Relaxed surfaces of Sc3Ge2 (P4/mbm)

Miller indices refer to the conventional cell with roughly a = 7.1 Å, c = 4.0 Å. A slab's termination, or an adsorbate's site, needn't be the most stable one. Unless it was free, the lattice is the bulk crystal's, which may come from another functional.

A (100) slab (8 Ge and 12 Sc atoms), relaxed in r2SCAN with the first 7 atoms held:
20
Lattice="3.9766 0 0 0 7.0951 0 0 0 28.1715" pbc="T T F"
Ge 0 6.176 11.916
Sc 1.988 1.218 12.216
Sc 1.988 4.766 13.327
Ge 0 2.629 13.626
Sc 0 0 14.545
Ge 0 4.466 15.464
Sc 1.988 2.329 15.763
Sc 0 6.923 7.499
Ge 0 4.378 8.362
Sc 1.988 2.413 8.727
Sc 1.988 5.871 9.767
Ge 0 0.893 10.036
Sc 0 3.54 10.975
Sc 1.988 5.907 16.882
Ge 0 0.902 17.191
Sc 0 3.542 18.083
Ge 0 6.244 19.055
Sc 1.988 1.298 19.43
Sc 1.988 4.686 20.262
Ge 0 2.871 20.649

A (100) slab (16 Ge and 24 Sc atoms), relaxed in r2SCAN:
40
Lattice="3.9766 0 0 0 14.1902 0 0 0 29.0902" pbc="T T F"
Sc 0 13.979 7.57
Ge 0 4.049 8.382
Ge 0 11.447 8.402
Sc 1.988 2.244 8.814
Sc 1.988 9.542 8.832
Sc 1.988 5.708 9.578
Sc 1.988 12.944 9.835
Ge 0 7.892 9.907
Ge 0 0.821 10.189
Sc 0 3.504 10.993
Sc 0 10.611 11.01
Ge 0 6.158 11.784
Ge 0 13.252 12.015
Sc 1.988 8.269 12.107
Sc 1.988 1.182 12.316
Sc 1.988 4.756 13.269
Sc 1.988 11.843 13.387
Ge 0 9.693 13.582
Ge 0 2.623 13.681
Sc 0 7.106 14.435
Sc 0 14.18 14.655
Ge 0 4.473 15.41
Ge 0 11.592 15.509
Sc 1.988 9.442 15.703
Sc 1.988 2.339 15.821
Sc 1.988 5.913 16.774
Sc 1.988 13.016 16.983
Ge 0 8.034 17.076
Ge 0 0.938 17.306
Sc 0 3.591 18.097
Sc 0 10.675 18.08
Ge 0 6.274 18.901
Ge 0 13.393 19.183
Sc 1.988 8.342 19.256
Sc 1.988 1.387 19.512
Sc 1.988 4.851 20.276
Sc 1.988 11.744 20.258
Ge 0 3.047 20.709
Ge 0 9.839 20.688
Sc 0 7.307 21.52

A (211) slab (40 Ge and 60 Sc atoms), relaxed in r2SCAN:
100
Lattice="10.6581 0 0 -4.7232 15.1457 0 0 0 27.3012" pbc="T T F"
Sc 0.222 0.162 7.57
Ge 7.807 6.968 8.346
Ge 0.086 14.53 8.331
Ge 3.56 3.217 8.378
Ge 6.524 10.8 8.386
Sc 0.009 6.743 8.477
Sc 2.902 14.28 8.491
Ge 8.926 1.675 8.57
Sc 8.351 4.357 8.635
Sc 0.686 11.919 8.692
Sc 5.257 5.507 8.777
Ge 1.142 9.25 8.814
Sc 3.656 10.553 8.836
Ge 5.343 12.992 8.807
Sc -2.412 13.054 8.849
Sc 0.725 3.045 8.923
Ge 2.398 5.343 8.993
Sc 5.965 1.961 9.207
Sc -1.73 9.539 9.241
Sc 2.963 0.894 9.691
Sc 6.041 8.506 9.809
Sc 2.896 7.518 10.641
Sc 5.871 15.122 10.678
Ge 6.578 4.079 10.801
Ge 7.673 0.314 10.936
Ge 0.011 7.913 10.941
Ge -1.102 11.656 10.861
Sc 3.573 12.764 11.129
Sc 0.626 5.207 11.173
Sc 8.25 6.465 11.165
Sc 0.535 14.058 11.17
Sc 3.645 3.863 11.267
Sc 6.615 11.447 11.265
Ge 4.206 10.017 11.415
Ge 1.229 2.449 11.48
Sc 8.971 2.84 11.537
Ge 5.298 6.314 11.466
Ge -2.382 13.867 11.509
Sc 1.299 10.437 11.602
Sc 5.978 1.857 12.429
Sc -1.721 9.424 12.464
Sc 2.918 0.863 13.214
Sc 5.881 8.444 13.191
Ge -0.011 1.223 13.35
Ge -1.14 4.984 13.314
Ge 2.958 8.8 13.343
Ge 1.843 12.559 13.316
Sc 0.55 7.375 13.622
Sc 3.495 14.937 13.597
Sc 6.596 4.825 13.679
Sc 3.573 6.1 13.651
Sc -1.072 12.409 13.704
Sc -4.117 13.673 13.651
Ge 4.189 3.4 13.958
Ge 8.287 7.216 13.987
Ge 7.158 10.977 13.952
Ge 0.58 14.786 13.985
Sc 1.265 3.756 14.11
Sc 4.229 11.336 14.087
Sc 8.867 2.775 14.837
Sc 1.169 10.342 14.872
Sc 5.848 1.763 15.699
Ge 1.848 5.886 15.835
Sc -1.825 9.36 15.764
Ge 5.918 9.751 15.821
Ge 4.805 13.478 15.792
Ge 2.941 2.183 15.887
Sc 0.531 0.753 16.036
Sc 3.502 8.337 16.034
Sc -1.103 5.735 16.136
Sc 6.52 6.993 16.128
Sc 1.888 13.288 16.131
Sc -1.149 14.581 16.172
Ge 8.249 0.544 16.44
Ge 7.135 4.286 16.36
Ge -0.527 11.886 16.365
Ge 0.568 8.12 16.5
Sc -3.447 12.224 16.624
Sc 4.251 4.682 16.661
Sc 1.106 3.694 17.492
Sc 4.183 11.306 17.61
Sc 8.876 2.661 18.061
Sc 1.182 10.239 18.094
Ge 4.749 6.857 18.308
Sc 6.422 9.155 18.378
Sc 3.491 1.647 18.466
Ge 6.004 2.95 18.487
Sc 1.889 6.692 18.524
Sc 4.835 14.292 18.452
Ge -2.92 14.353 18.495
Sc 6.46 0.281 18.609
Sc -1.205 7.843 18.666
Ge -1.779 10.525 18.731
Sc 7.138 5.457 18.824
Sc -0.479 13.066 18.811
Ge 0.622 1.4 18.915
Ge 3.587 8.983 18.923
Ge -0.661 5.232 18.955
Ge 2.337 12.815 18.97
Sc -3.733 12.038 19.732

A (221) slab (20 Ge and 30 Sc atoms), relaxed in r2SCAN:
50
Lattice="10.034 0 0 5.017 9.4034 0 0 0 25.5082" pbc="T T F"
Ge 7.388 4.576 7.446
Sc 6.079 7.001 7.734
Sc 7.518 1.91 8.259
Sc 4.984 4.064 8.426
Sc 9.932 4.33 8.452
Ge 11.378 8.729 8.524
Ge 13.921 8.787 8.45
Sc 12.685 6.236 9.07
Ge 2.445 3.396 9.174
Ge 7.511 8.195 9.611
Sc 4.271 1.009 9.664
Sc 0.783 1.071 9.664
Sc 7.466 5.289 10.289
Sc 9.997 7.365 10.448
Ge 6.164 2.717 10.587
Ge 8.86 2.742 10.554
Sc 5.062 7.463 10.676
Sc 7.534 0.114 11.088
Sc 10.831 4.386 11.574
Ge 2.512 2.01 11.738
Sc 4.223 4.366 11.679
Ge 12.537 6.766 11.703
Sc 7.553 8.695 12.386
Ge 8.841 6.086 12.723
Sc 5.017 1.373 12.754
Sc 10.034 1.373 12.754
Ge 6.21 6.064 12.785
Sc 7.498 3.456 13.122
Ge 7.522 0.737 13.771
Ge 12.548 5.385 13.805
Sc 10.828 7.784 13.83
Sc 4.22 7.764 13.934
Sc 2.5 2.632 14.42
Sc 9.989 4.687 14.832
Ge 3.87 0.03 14.921
Ge 1.174 0.005 14.954
Sc 5.054 4.785 15.061
Sc 7.585 6.861 15.219
Sc 5.763 1.738 15.844
Sc 9.251 1.676 15.844
Ge 7.54 3.955 15.897
Ge 12.606 8.754 16.334
Sc 12.4 5.914 16.438
Ge 3.673 3.421 16.985
Ge 11.164 3.363 17.058
Sc 5.119 7.82 17.056
Sc 10.067 8.086 17.082
Sc 2.516 0.837 17.249
Sc 8.972 5.149 17.775
Ge 7.663 7.574 18.063

A (310) slab (20 Ge and 30 Sc atoms), relaxed in r2SCAN:
50
Lattice="3.9766 0 0 0 22.4367 0 0 0 24.9562" pbc="T T F"
Ge 0 20.071 7.513
Sc 1.988 13.085 7.744
Sc 1.988 9.281 7.901
Sc 0 15.713 7.882
Ge 0 1.701 7.994
Sc 0 4.576 7.979
Ge 0 7.362 8.066
Sc 1.988 22.019 8.187
Ge 0 11.192 8.46
Sc 1.988 18.458 8.458
Ge 0 13.523 9.662
Sc 1.988 2.743 9.833
Sc 1.988 6.368 9.812
Ge 0 17.389 10.131
Ge 0 0.58 10.235
Sc 0 20.253 10.178
Sc 0 8.948 10.297
Sc 1.988 15.305 10.51
Sc 1.988 11.552 10.673
Ge 0 4.485 10.796
Ge 0 6.747 11.988
Sc 1.988 22.11 12.046
Sc 1.988 18.362 12.074
Sc 0 2.244 12.478
Ge 0 10.684 12.491
Sc 0 13.462 12.478
Ge 0 16.24 12.465
Sc 1.988 4.814 12.91
Sc 1.988 8.562 12.883
Ge 0 20.177 12.968
Ge 0 0.002 14.16
Sc 1.988 15.372 14.283
Sc 1.988 11.619 14.446
Ge 0 3.907 14.721
Sc 0 17.976 14.66
Sc 0 6.671 14.778
Ge 0 9.535 14.825
Sc 1.988 1.745 15.124
Sc 1.988 20.556 15.144
Ge 0 13.401 15.294
Sc 1.988 8.467 16.499
Ge 0 15.732 16.496
Sc 1.988 4.905 16.77
Ge 0 19.562 16.891
Ge 0 2.786 16.962
Sc 0 22.348 16.977
Sc 0 11.211 17.074
Sc 1.988 17.643 17.056
Sc 1.988 13.839 17.212
Ge 0 6.853 17.443

A (210) slab (32 Ge and 48 Sc atoms), relaxed in r2SCAN:
80
Lattice="3.9766 0 0 0 31.7303 0 0 0 27.688" pbc="T T F"
Sc 0 3.192 7.505
Sc 1.988 0.596 7.607
Sc 1.988 16.185 7.739
Sc 1.988 12.522 8.309
Sc 1.988 28.547 8.277
Ge 0 14.497 8.535
Ge 0 30.514 8.542
Ge 0 26.661 8.726
Ge 0 10.697 8.78
Sc 0 7.984 9.1
Sc 0 23.916 9.063
Ge 0 17.163 9.325
Ge 0 1.23 9.437
Ge 0 5.151 9.449
Ge 0 21.112 9.492
Sc 1.988 19.088 10.037
Sc 1.988 3.121 10.106
Sc 1.988 25.942 10.62
Sc 1.988 10.004 10.677
Sc 0 12.634 10.732
Sc 1.988 15.258 10.707
Sc 0 28.557 10.689
Sc 1.988 31.152 10.698
Sc 1.988 6.419 11.164
Sc 1.988 22.368 11.162
Ge 0 4.345 11.861
Ge 0 8.275 11.895
Ge 0 20.257 11.851
Ge 0 24.225 11.868
Sc 0 17.474 12.136
Sc 0 1.563 12.218
Ge 0 14.72 12.555
Ge 0 30.573 12.581
Ge 0 26.632 12.722
Ge 0 10.735 12.778
Sc 1.988 28.532 13.334
Sc 1.988 12.654 13.366
Sc 1.988 19.61 13.741
Sc 1.988 3.7 13.764
Sc 0 22.242 13.836
Sc 0 6.316 13.852
Sc 1.988 8.948 13.947
Sc 1.988 24.857 13.924
Sc 1.988 15.903 14.322
Sc 1.988 0.026 14.354
Ge 0 17.822 14.91
Ge 0 1.925 14.966
Ge 0 13.838 15.132
Ge 0 29.714 15.106
Sc 0 26.994 15.47
Sc 0 11.084 15.552
Ge 0 4.332 15.82
Ge 0 8.3 15.837
Ge 0 20.282 15.793
Ge 0 24.212 15.827
Sc 1.988 6.189 16.526
Sc 1.988 22.138 16.524
Sc 0 0.001 16.999
Sc 1.988 13.299 16.981
Sc 0 15.924 16.956
Sc 1.988 18.553 17.011
Sc 1.988 29.135 16.99
Sc 1.988 2.615 17.068
Sc 1.988 25.436 17.582
Sc 1.988 9.47 17.651
Ge 0 7.445 18.196
Ge 0 23.406 18.239
Ge 0 27.327 18.251
Ge 0 11.395 18.363
Sc 0 4.641 18.625
Sc 0 20.574 18.588
Ge 0 17.86 18.908
Ge 0 1.896 18.962
Ge 0 29.773 19.146
Ge 0 14.06 19.153
Sc 1.988 0.01 19.411
Sc 1.988 16.035 19.379
Sc 1.988 12.373 19.949
Sc 1.988 27.962 20.081
Sc 0 25.366 20.183

A (111) slab (32 Ge and 48 Sc atoms), relaxed in r2SCAN:
80
Lattice="8.1335 0 0 -3.8885 15.7954 0 0 0 27.3656" pbc="T T F"
Ge 2.062 0.068 7.598
Ge 3.556 1.955 7.624
Sc 0.938 2.504 8.126
Sc -1.044 10.324 8.162
Ge 4.946 12.005 8.209
Ge 6.887 4.22 8.255
Sc 6.048 1.62 8.824
Sc -0.869 13.478 8.808
Sc 4.148 9.474 8.948
Sc 0.999 5.6 8.968
Sc 4.117 4.127 9.143
Sc 2.258 12.087 9.138
Sc 4.388 14.745 9.093
Sc 6.146 6.791 9.203
Ge 3.332 6.904 9.516
Ge 1.547 14.775 9.577
Sc 3.167 0.73 10.213
Sc 1.164 8.625 10.244
Ge 0.011 11.293 10.495
Ge 0.275 1.302 10.557
Ge 1.883 3.394 10.583
Ge -1.692 9.155 10.552
Sc -2.832 11.804 11.03
Sc -0.943 3.899 11.101
Ge 4.993 5.604 11.445
Ge 3.084 13.563 11.366
Sc 6.241 0.491 12.084
Sc 2.174 5.681 12.113
Sc -0.838 7.008 12.149
Sc 4.291 8.339 12.084
Sc 2.282 10.97 12.103
Sc 0.257 13.58 12.051
Sc 4.196 3.084 12.197
Sc -2.765 14.936 12.155
Ge 3.428 0.501 12.899
Ge 1.477 8.404 12.888
Sc 1.224 2.218 13.215
Sc -0.702 10.121 13.156
Ge 4.589 10.679 13.647
Ge -1.925 12.739 13.644
Ge 6.526 2.777 13.722
Ge 0.012 4.837 13.718
Sc 5.303 5.395 14.21
Sc 3.377 13.298 14.151
Ge 3.125 7.112 14.477
Ge 1.173 15.015 14.466
Sc 7.366 0.58 15.21
Sc 5.44 8.508 15.217
Sc 0.406 12.432 15.169
Sc 4.344 1.936 15.315
Sc 2.319 4.546 15.262
Sc 0.311 7.177 15.281
Sc 2.427 9.835 15.252
Sc -1.639 15.025 15.282
Ge -0.391 9.912 15.921
Ge 1.517 1.953 16
Sc -0.7 3.712 16.336
Sc -2.589 11.618 16.264
Ge 6.293 6.361 16.814
Ge 2.718 12.122 16.783
Ge 4.326 14.214 16.808
Ge 4.59 4.223 16.87
Sc 3.437 6.891 17.122
Sc 1.434 14.786 17.153
Ge 3.054 0.741 17.788
Ge 1.27 8.612 17.85
Sc 2.344 3.429 18.227
Sc -1.544 8.725 18.163
Sc 0.485 11.389 18.223
Sc 0.213 0.771 18.272
Sc 0.453 6.042 18.418
Sc 3.602 9.916 18.398
Sc -1.447 13.896 18.542
Sc 5.47 2.038 18.558
Ge -2.286 11.296 19.11
Ge -0.344 3.511 19.157
Sc 5.646 5.192 19.204
Sc 3.664 13.012 19.24
Ge 1.045 13.561 19.742
Ge 2.54 15.448 19.768

A (201) slab (16 Ge and 24 Sc atoms), relaxed in r2SCAN:
40
Lattice="7.0951 0 0 0 10.6581 0 0 0 24.2129" pbc="T T F"
Ge 4.525 3.629 7.509
Ge 6.117 8.958 7.509
Sc 4.849 0.747 7.865
Sc 5.793 6.076 7.865
Sc 7.089 3.05 8.147
Sc 3.554 8.379 8.147
Ge 2.609 2.346 8.68
Sc 2.429 5.238 8.666
Ge 0.938 7.675 8.68
Sc 1.119 10.567 8.666
Ge 6.193 1.273 10.113
Ge 4.45 6.602 10.113
Sc 4.763 3.629 10.423
Sc 5.879 8.958 10.423
Sc 3.529 0.566 10.714
Sc 0.019 5.895 10.714
Sc 1.242 2.889 11.179
Sc 2.306 8.218 11.179
Ge 2.624 5.3 11.478
Ge 0.923 10.629 11.478
Ge 6.172 4.208 12.735
Ge 4.471 9.537 12.735
Sc 5.854 1.29 13.034
Sc 4.789 6.619 13.034
Sc 3.566 3.614 13.499
Sc 7.076 8.943 13.499
Sc 2.332 0.55 13.79
Sc 1.216 5.879 13.79
Ge 0.902 2.907 14.1
Ge 2.645 8.236 14.1
Ge 4.486 1.834 15.532
Sc 5.976 4.271 15.547
Ge 6.157 7.163 15.532
Sc 4.666 9.6 15.547
Sc 0.006 1.129 16.066
Sc 3.541 6.458 16.066
Sc 2.246 3.432 16.348
Sc 1.302 8.761 16.348
Ge 2.57 0.55 16.704
Ge 0.978 5.879 16.704

A (001) slab (12 Ge and 18 Sc atoms), relaxed in r2SCAN with the first 10 atoms held:
30
Lattice="7.0951 0 0 0 7.0951 0 0 0 24.8416" pbc="T T F"
Sc 2.329 1.218 11.427
Sc 5.877 2.329 11.427
Sc 1.218 4.766 11.427
Sc 4.766 5.877 11.427
Sc 0 0 13.415
Ge 4.466 0.919 13.415
Ge 0.919 2.629 13.415
Sc 3.548 3.548 13.415
Ge 6.176 4.466 13.415
Ge 2.629 6.176 13.415
Sc 2.344 1.203 7.66
Sc 5.892 2.344 7.66
Sc 1.203 4.751 7.66
Sc 4.751 5.892 7.66
Sc 0 0 9.5
Ge 4.488 0.941 9.458
Ge 0.941 2.607 9.458
Sc 3.548 3.548 9.5
Ge 6.154 4.488 9.458
Ge 2.607 6.154 9.458
Sc 2.304 1.244 15.413
Sc 5.851 2.304 15.413
Sc 1.244 4.792 15.413
Sc 4.792 5.851 15.413
Ge 4.415 0.868 17.318
Ge 0.868 2.68 17.318
Ge 6.227 4.415 17.318
Ge 2.68 6.227 17.318
Sc 0 0 17.578
Sc 3.548 3.548 17.578

A (110) slab (12 Ge and 18 Sc atoms), relaxed in r2SCAN:
30
Lattice="3.9766 0 0 0 10.034 0 0 0 29.951" pbc="T T F"
Ge 0 1.368 7.728
Sc 1.988 9.386 7.726
Ge 0 7.626 8.718
Sc 1.988 2.312 9.319
Sc 0 5.078 9.723
Sc 0 9.987 10.053
Sc 1.988 7.51 10.74
Ge 0 2.537 11.241
Sc 1.988 4.264 12.353
Ge 0 6.192 12.428
Sc 1.988 0.787 12.535
Ge 0 8.781 12.538
Ge 0 2.524 13.762
Sc 1.988 7.485 14.193
Sc 0 0 14.975
Sc 0 5.017 14.975
Sc 1.988 2.549 15.758
Ge 0 7.51 16.189
Ge 0 1.253 17.413
Sc 1.988 9.247 17.416
Ge 0 3.842 17.523
Sc 1.988 5.77 17.598
Ge 0 7.497 18.71
Sc 1.988 2.524 19.211
Sc 0 0.047 19.898
Sc 0 4.956 20.228
Sc 1.988 7.722 20.632
Ge 0 2.408 21.233
Sc 1.988 0.648 22.225
Ge 0 8.666 22.223

A (301) slab (24 Ge and 36 Sc atoms), relaxed in r2SCAN with the first 24 atoms held:
60
Lattice="7.0951 0 0 0 13.8803 0 0 0 27.0655" pbc="T T F"
Ge 2.629 9.784 11.289
Sc 5.877 2.691 11.546
Sc 3.548 5.022 11.515
Sc 1.218 7.354 11.485
Ge 4.466 0.261 11.742
Ge 0.919 4.553 12.305
Sc 2.329 2.123 12.501
Sc 0 13.671 12.532
Sc 4.766 11.34 12.562
Ge 6.176 8.91 12.758
Ge 2.629 13.202 13.321
Sc 3.548 8.44 13.548
Sc 1.218 10.772 13.517
Sc 5.877 6.109 13.579
Ge 4.466 3.679 13.775
Ge 0.919 7.971 14.338
Sc 2.329 5.541 14.534
Sc 4.766 0.877 14.595
Sc 0 3.209 14.564
Ge 6.176 12.328 14.791
Ge 2.629 2.739 15.354
Sc 1.218 0.309 15.55
Sc 5.877 9.526 15.612
Sc 3.548 11.858 15.581
Sc 3.381 12.191 7.582
Ge 4.533 7.314 7.731
Sc 5.748 9.755 7.661
Ge 0.852 11.448 8.114
Sc 7.091 6.889 8.473
Sc 2.453 9.198 8.536
Sc 4.829 4.565 8.65
Ge 6.176 2.141 8.727
Ge 2.606 6.325 9.134
Sc 3.588 1.502 9.398
Sc 5.978 13.166 9.501
Sc 1.172 3.919 9.586
Ge 4.459 10.801 9.713
Ge 0.925 1.163 10.228
Sc 0.017 10.242 10.455
Sc 2.337 12.565 10.474
Sc 4.794 7.941 10.555
Ge 6.194 5.534 10.722
Ge 4.447 7.111 15.769
Ge 0.904 11.351 16.373
Sc 2.321 8.976 16.527
Sc 4.828 4.367 16.645
Sc 7.07 6.644 16.611
Ge 6.15 1.861 16.9
Ge 2.666 6.09 17.312
Sc 5.934 12.95 17.512
Sc 3.515 1.342 17.614
Sc 1.084 3.738 17.561
Ge 4.502 10.541 17.953
Ge 0.956 0.886 18.362
Sc 4.695 7.639 18.518
Sc 2.284 12.287 18.458
Sc 0.013 9.976 18.617
Ge 6.38 5.448 18.894
Sc 1.381 7.119 19.364
Ge 2.579 9.511 19.368
